Relaxed surfaces of AsSc3Se2 (R-3m)

Miller indices refer to the conventional cell with roughly a = 3.8 Å, c = 29.1 Å. A slab's termination, or an adsorbate's site, needn't be the most stable one. Unless it was free, the lattice is the bulk crystal's, which may come from another functional.

A (01-12) slab (5 As, 15 Sc and 10 Se atoms), relaxed in r2SCAN:
30
Lattice="3.8415 0 0 0 9.95 0 0 0 30.7597" pbc="T T F"
Se 0 2.13 7.52
Sc 1.921 0.267 8.348
As 0 8.419 8.736
Sc 1.921 3.325 8.974
Sc 1.921 6.845 9.716
Se 0 4.854 10.268
Se 1.921 1.377 10.782
Sc 0 9.402 11.382
Sc 0 2.782 12.128
As 1.921 7.731 12.159
Sc 0 6.017 12.863
Se 1.921 4.093 13.577
Se 0 0.67 13.938
Sc 1.921 8.688 14.64
Sc 1.921 2.009 15.38
As 0 6.984 15.38
Sc 1.921 5.28 16.12
Se 0 3.347 16.822
Se 1.921 9.874 17.182
Sc 0 7.951 17.896
Sc 0 1.235 18.631
As 1.921 6.237 18.6
Sc 0 4.566 19.378
Se 1.921 2.641 19.978
Se 0 9.114 20.491
Sc 1.921 7.123 21.043
Sc 1.921 0.692 21.786
As 0 5.548 22.023
Sc 1.921 3.75 22.412
Se 0 1.888 23.24

A (01-15) slab (10 As, 30 Sc and 20 Se atoms), relaxed in r2SCAN:
60
Lattice="7.683 0 0 1.9207 11.1726 0 0 0 29.3412" pbc="T T F"
Sc 5.758 1.237 7.957
Se 7.683 9.941 8.479
Se 3.843 10.007 8.547
As 3.842 6.164 8.73
As 7.684 6.204 8.725
Sc 1.97 8.003 8.875
Sc 5.715 7.998 8.88
Se 3.821 2.384 9.169
Se 7.702 2.377 9.167
Sc 1.905 4.421 9.24
Sc 5.778 4.412 9.28
Sc 1.928 10.965 10.259
Sc 5.755 10.968 10.258
Sc 3.84 6.415 11.546
Sc 7.685 6.42 11.536
Se 1.919 8.458 11.489
Se 5.764 8.46 11.492
As 1.92 4.577 11.822
As 5.763 4.582 11.852
Sc 3.839 2.723 11.984
Sc 7.685 2.722 11.984
Se 1.921 0.666 12.071
Se 5.762 0.652 12.065
Sc 7.686 9.331 13.248
Sc 3.838 9.352 13.211
Se 3.843 6.821 14.345
Se 7.682 6.813 14.343
Sc 1.922 4.774 14.469
Sc 5.761 4.763 14.491
As 3.841 2.917 14.671
As 7.683 2.917 14.671
Sc 1.922 1.071 14.85
Sc 5.761 1.061 14.872
Se 1.922 10.195 14.998
Se 5.76 10.187 14.996
Sc 1.917 7.676 16.094
Sc 5.766 7.655 16.13
Se 1.921 5.183 17.276
Se 5.762 5.169 17.271
Sc 3.844 3.112 17.357
Sc 7.681 3.113 17.358
As 1.92 1.253 17.489
As 5.763 1.257 17.52
Se 3.839 8.547 17.849
Sc 1.919 10.588 17.805
Sc 5.764 10.593 17.795
Se 7.684 8.549 17.852
Sc 3.848 6.039 19.083
Sc 7.676 6.042 19.083
Sc 1.905 1.423 20.061
Sc 5.778 1.414 20.101
Se 3.862 3.451 20.172
Se 7.664 3.458 20.174
Sc 3.889 9.009 20.461
Sc 7.633 9.005 20.466
As 1.92 10.803 20.617
As 5.762 10.843 20.611
Se 5.76 7 20.795
Se 1.92 7.066 20.862
Sc 1.925 4.598 21.384

A (01-18) slab (5 As, 15 Sc and 10 Se atoms), relaxed in r2SCAN:
30
Lattice="3.8415 0 0 0 13.1448 0 0 0 25.7974" pbc="T T F"
Se 0 4.722 7.471
As 0 8.616 7.823
Sc 1.921 6.67 7.907
Sc 0 2.102 8.166
Sc 1.921 10.394 8.32
Se 0 12.531 8.355
Se 1.921 2.545 9.94
Sc 0 4.584 10.245
Sc 1.921 12.967 10.36
As 1.921 6.431 10.487
Sc 0 8.277 10.601
Se 1.921 10.282 10.984
Se 0 0.27 12.324
Sc 1.921 2.302 12.696
As 0 4.164 12.899
Sc 0 10.736 12.899
Sc 1.921 6.025 13.102
Se 0 8.057 13.474
Se 1.921 11.19 14.814
Sc 0 0.05 15.196
As 1.921 1.896 15.31
Sc 1.921 8.505 15.437
Sc 0 3.743 15.553
Se 1.921 5.782 15.858
Se 0 8.941 17.442
Sc 1.921 11.078 17.477
Sc 0 6.225 17.631
Sc 1.921 1.657 17.891
As 0 12.856 17.974
Se 0 3.605 18.326

A (10-11) slab (5 As, 15 Sc and 10 Se atoms), relaxed in r2SCAN with the first 16 atoms held:
30
Lattice="3.8415 0 0 -1.9207 9.7628 0 0 0 31.9624" pbc="T T F"
As 1.921 0.378 12.027
Se 0 3.706 12.762
Sc 1.921 8.782 13.298
Sc 1.921 5.448 13.679
Sc 1.921 2.114 14.061
Se 0 7.19 14.596
As 0 0.756 15.332
Se 1.921 4.084 16.068
Sc 0 9.16 16.604
Sc 0 5.826 16.985
Sc 0 2.492 17.366
Se 1.921 7.568 17.902
As 1.921 1.134 18.637
Se 0 4.462 19.373
Sc 1.921 9.538 19.909
Sc 1.921 6.204 20.29
Sc 1.921 1.342 7.854
As 1.921 9.561 8.557
Se 1.921 3.427 9.415
Sc 0 8.458 10.059
Sc 0 5.023 10.501
Sc 0 1.717 10.717
Se 1.921 6.813 11.247
Sc 1.921 2.835 20.765
Se 0 7.956 21.105
As 0 1.528 22.081
Se 1.921 4.905 22.675
Sc 1.921 0.004 23.068
Sc 0 6.604 23.38
Se 1.921 8.255 24.414
